Relaxed structures: Fm-3m MgO(100) on Pnma SrSnO3(010)

4 cells of MgO(100) on 1 of SrSnO3(010), with [01-1] along [001]; the film is strained by −3.4% and −3.4% in the plane and +2.2% along its normal. The learned potential PET-MAD placed the film on the substrate, for up to three pairs of terminations. DFT then relaxed up to 6 Å on each side of the interface, with the rest of the substrate held and the rest of the film rigid, and the same atoms of each slab alone.

The interface (36 Mg, 66 O, 10 Sn and 10 Sr atoms), relaxed in r2SCAN+rVV10:
122
Lattice="5.7181 0 0 0 5.7189 0 0 0 51.2" pbc="T T F"
O 0.296 0.087 6.813
O 2.564 2.946 6.814
Sr 0.093 2.667 6.988
Sr 2.773 5.524 6.989
O 4.036 1.17 8.613
O 4.541 4.031 8.609
Sn 2.87 2.846 8.827
Sn 5.71 5.705 8.825
O 1.186 1.665 9.106
O 1.673 4.523 9.104
Sr 2.837 0.162 10.884
O 3.232 2.777 10.856
Sr 0.024 3.024 10.883
O 5.347 5.635 10.855
O 1.242 1.615 12.595
O 1.617 4.475 12.595
Sn 0 0 12.877
Sn 2.859 2.859 12.877
O 4.101 1.244 13.159
O 4.476 4.103 13.159
O 0.38 0.071 14.898
Sr 5.689 2.712 14.898
O 2.479 2.93 14.898
Sr 2.888 5.571 14.898
O 4.101 1.244 16.636
O 4.476 4.103 16.636
Sn 0 0 16.918
Sn 2.859 2.859 16.918
O 1.242 1.615 17.2
O 1.617 4.475 17.2
Sr 2.83 0.148 18.938
O 3.24 2.789 18.938
Sr 0.029 3.007 18.938
O 5.338 5.648 18.938
O 1.222 1.635 20.698
O 1.638 4.495 20.699
Sn 5.706 0.004 20.948
Sn 2.872 2.863 20.948
O 4.066 1.208 21.234
O 4.511 4.067 21.235
O 0.311 0.039 22.956
O 2.55 2.896 22.956
Sr 0.003 2.777 23.066
Sr 2.858 5.635 23.065
O 4.286 1.397 24.897
Sn 2.84 2.826 24.946
O 4.292 4.257 24.896
Sn 0.021 5.685 24.946
O 1.434 1.397 25.123
O 1.428 4.257 25.123
O 2.88 2.83 27.094
O 5.699 5.689 27.094
Mg 1.431 1.4 27.226
Mg 4.29 1.4 27.24
Mg 1.431 4.259 27.226
Mg 4.29 4.259 27.241
O 5.712 2.829 27.406
O 2.868 5.689 27.405
O 1.431 1.4 29.44
O 4.29 1.4 29.449
Mg 0.001 2.83 29.421
O 1.431 4.26 29.441
O 4.29 4.26 29.449
Mg 2.86 5.689 29.421
Mg 2.861 2.83 29.492
Mg 0.001 5.689 29.492
Mg 1.431 1.4 31.6
Mg 4.29 1.4 31.599
O 0.002 2.83 31.604
O 2.86 2.83 31.599
Mg 1.431 4.26 31.6
Mg 4.29 4.26 31.599
O 0.002 5.69 31.599
O 2.86 5.69 31.604
O 1.431 1.401 33.745
O 4.29 1.401 33.745
Mg 0.002 2.83 33.745
Mg 2.861 2.83 33.745
O 1.431 4.26 33.745
O 4.29 4.26 33.745
Mg 0.002 5.69 33.745
Mg 2.861 5.69 33.745
Mg 1.431 1.401 35.883
Mg 4.29 1.401 35.883
O 0.002 2.83 35.883
O 2.861 2.83 35.883
Mg 1.431 4.26 35.883
Mg 4.29 4.26 35.883
O 0.002 5.69 35.883
O 2.861 5.69 35.883
O 1.431 1.401 38.021
O 4.29 1.401 38.021
Mg 0.002 2.83 38.021
Mg 2.861 2.83 38.021
O 1.431 4.26 38.021
O 4.29 4.26 38.021
Mg 0.002 5.69 38.021
Mg 2.861 5.69 38.021
O 0 2.83 40.142
O 2.859 2.83 40.142
O 0 5.69 40.142
O 2.859 5.69 40.142
Mg 1.43 1.4 40.163
Mg 4.289 1.4 40.163
Mg 1.43 4.26 40.163
Mg 4.289 4.26 40.163
O 1.428 1.4 42.276
O 4.287 1.4 42.276
Mg 2.858 2.83 42.296
Mg 5.717 2.83 42.296
O 1.428 4.26 42.276
O 4.287 4.26 42.276
Mg 2.858 5.689 42.296
Mg 5.717 5.689 42.296
Mg 1.428 1.4 44.428
Mg 4.287 1.4 44.428
O 2.858 2.83 44.437
O 5.717 2.83 44.437
Mg 1.428 4.26 44.428
Mg 4.287 4.26 44.428
O 2.858 5.69 44.437
O 5.717 5.69 44.437

The strained slab of Fm-3m MgO(100) alone (36 Mg and 36 O atoms), relaxed in r2SCAN+rVV10:
72
Lattice="5.7181 0 0 0 5.7189 0 0 0 30.24" pbc="T T F"
O 0.004 2.833 6.521
O 2.863 2.833 6.521
O 0.004 5.692 6.521
O 2.863 5.692 6.521
Mg 1.434 1.403 6.558
Mg 4.293 1.403 6.558
Mg 1.434 4.263 6.558
Mg 4.293 4.263 6.558
O 1.434 1.403 8.692
O 4.293 1.403 8.692
Mg 0.004 2.833 8.686
Mg 2.863 2.833 8.686
O 1.434 4.263 8.692
O 4.293 4.263 8.692
Mg 0.004 5.692 8.686
Mg 2.863 5.692 8.686
Mg 1.434 1.403 10.836
Mg 4.293 1.403 10.836
O 0.004 2.833 10.836
O 2.864 2.833 10.836
Mg 1.434 4.263 10.836
Mg 4.293 4.263 10.836
O 0.004 5.692 10.836
O 2.864 5.692 10.836
O 1.434 1.403 12.982
O 4.293 1.403 12.982
Mg 0.005 2.833 12.982
Mg 2.864 2.833 12.982
O 1.434 4.263 12.982
O 4.293 4.263 12.982
Mg 0.005 5.692 12.982
Mg 2.864 5.692 12.982
Mg 1.434 1.403 15.12
Mg 4.293 1.403 15.12
O 0.005 2.833 15.12
O 2.864 2.833 15.12
Mg 1.434 4.263 15.12
Mg 4.293 4.263 15.12
O 0.005 5.692 15.12
O 2.864 5.692 15.12
O 1.434 1.403 17.258
O 4.293 1.403 17.258
Mg 0.005 2.833 17.258
Mg 2.864 2.833 17.258
O 1.434 4.263 17.258
O 4.293 4.263 17.258
Mg 0.005 5.692 17.258
Mg 2.864 5.692 17.258
Mg 1.433 1.403 19.4
Mg 4.292 1.403 19.4
O 0.003 2.833 19.379
O 2.862 2.833 19.379
Mg 1.433 4.263 19.4
Mg 4.292 4.263 19.4
O 0.003 5.692 19.379
O 2.862 5.692 19.379
O 1.431 1.403 21.513
O 4.291 1.403 21.513
Mg 0.002 2.833 21.533
Mg 2.861 2.833 21.533
O 1.431 4.262 21.513
O 4.291 4.262 21.513
Mg 0.002 5.692 21.533
Mg 2.861 5.692 21.533
Mg 1.431 1.403 23.665
Mg 4.29 1.403 23.665
O 0.002 2.833 23.674
O 2.861 2.833 23.674
Mg 1.431 4.263 23.665
Mg 4.29 4.263 23.665
O 0.002 5.692 23.674
O 2.861 5.692 23.674

The interface (36 Mg, 66 O, 10 Sn and 10 Sr atoms), relaxed in r2SCAN+rVV10:
122
Lattice="5.7181 0 0 0 5.7189 0 0 0 51.2" pbc="T T F"
O 1.209 1.628 6.545
O 1.644 4.476 6.559
Sn 2.815 2.835 6.803
Sn 0.05 5.699 6.811
O 4.165 1.298 7.002
O 4.42 4.159 7.002
Sr 5.684 2.725 8.73
Sr 2.896 5.584 8.727
O 0.364 0.062 8.803
O 2.497 2.914 8.8
O 4.093 1.234 10.521
O 4.482 4.096 10.518
Sn 2.861 2.86 10.815
Sn 5.717 5.718 10.814
O 1.242 1.615 11.09
O 1.617 4.475 11.09
Sr 2.83 0.148 12.828
O 3.24 2.789 12.828
Sr 0.029 3.007 12.828
O 5.338 5.648 12.828
O 1.242 1.615 14.566
O 1.617 4.475 14.566
Sn 0 0 14.848
Sn 2.859 2.859 14.848
O 4.101 1.244 15.13
O 4.476 4.103 15.13
O 0.38 0.071 16.868
Sr 5.689 2.712 16.868
O 2.479 2.93 16.868
Sr 2.888 5.571 16.868
O 4.101 1.244 18.606
O 4.476 4.103 18.606
Sn 0 0 18.889
Sn 2.859 2.859 18.889
O 1.242 1.615 19.171
O 1.617 4.475 19.171
Sr 2.838 0.155 20.888
O 3.224 2.784 20.906
Sr 0.022 3.015 20.889
O 5.354 5.644 20.906
O 1.202 1.654 22.67
O 1.658 4.514 22.67
Sn 2.866 2.852 22.937
Sn 5.713 5.711 22.937
O 4.056 1.195 23.146
O 4.524 4.055 23.146
Sr 0.048 2.674 24.791
Sr 2.811 5.533 24.79
O 0.282 0.098 24.948
O 2.58 2.958 24.948
Mg 0.03 0.098 27.024
Mg 2.838 2.957 27.024
O 4.307 1.551 27.305
O 4.28 4.41 27.308
O 1.425 1.549 27.45
O 1.445 4.409 27.45
Mg 2.879 0.132 27.716
Mg 5.709 2.991 27.716
O 2.874 0.124 29.688
O 5.716 0.12 29.728
Mg 1.432 1.551 29.665
Mg 4.296 1.552 29.715
O 2.872 2.979 29.728
O 5.714 2.983 29.688
Mg 1.438 4.411 29.665
Mg 4.292 4.411 29.714
Mg 0.009 0.121 31.839
O 1.435 1.552 31.847
Mg 2.861 2.981 31.839
O 1.436 4.411 31.847
Mg 2.862 0.122 31.866
O 4.295 1.552 31.853
Mg 0.009 2.982 31.866
O 4.294 4.411 31.853
O 0.006 0.122 33.999
O 2.865 0.122 33.999
Mg 1.435 1.552 33.999
Mg 4.294 1.552 33.999
O 0.006 2.982 33.999
O 2.865 2.982 33.999
Mg 1.435 4.412 33.999
Mg 4.294 4.412 33.999
Mg 0.006 0.122 36.137
Mg 2.865 0.122 36.137
O 1.435 1.552 36.137
O 4.294 1.552 36.137
Mg 0.006 2.982 36.137
Mg 2.865 2.982 36.137
O 1.435 4.412 36.137
O 4.294 4.412 36.137
O 0.006 0.122 38.275
O 2.865 0.122 38.275
Mg 1.435 1.552 38.275
Mg 4.294 1.552 38.275
O 0.006 2.982 38.275
O 2.865 2.982 38.275
Mg 1.435 4.412 38.275
Mg 4.294 4.412 38.275
Mg 0.004 0.122 40.417
Mg 2.863 0.122 40.417
O 1.434 1.552 40.396
O 4.293 1.552 40.396
Mg 0.004 2.982 40.417
Mg 2.863 2.982 40.417
O 1.434 4.411 40.396
O 4.293 4.411 40.396
O 0.003 0.122 42.531
O 2.862 0.122 42.531
O 0.003 2.981 42.531
O 2.862 2.981 42.531
Mg 1.433 1.552 42.55
Mg 4.292 1.552 42.55
Mg 1.433 4.411 42.55
Mg 4.292 4.411 42.55
Mg 0.003 0.122 44.682
Mg 2.862 0.122 44.682
O 1.433 1.552 44.691
O 4.292 1.552 44.691
Mg 0.003 2.982 44.682
Mg 2.862 2.982 44.682
O 1.433 4.411 44.691
O 4.292 4.411 44.691
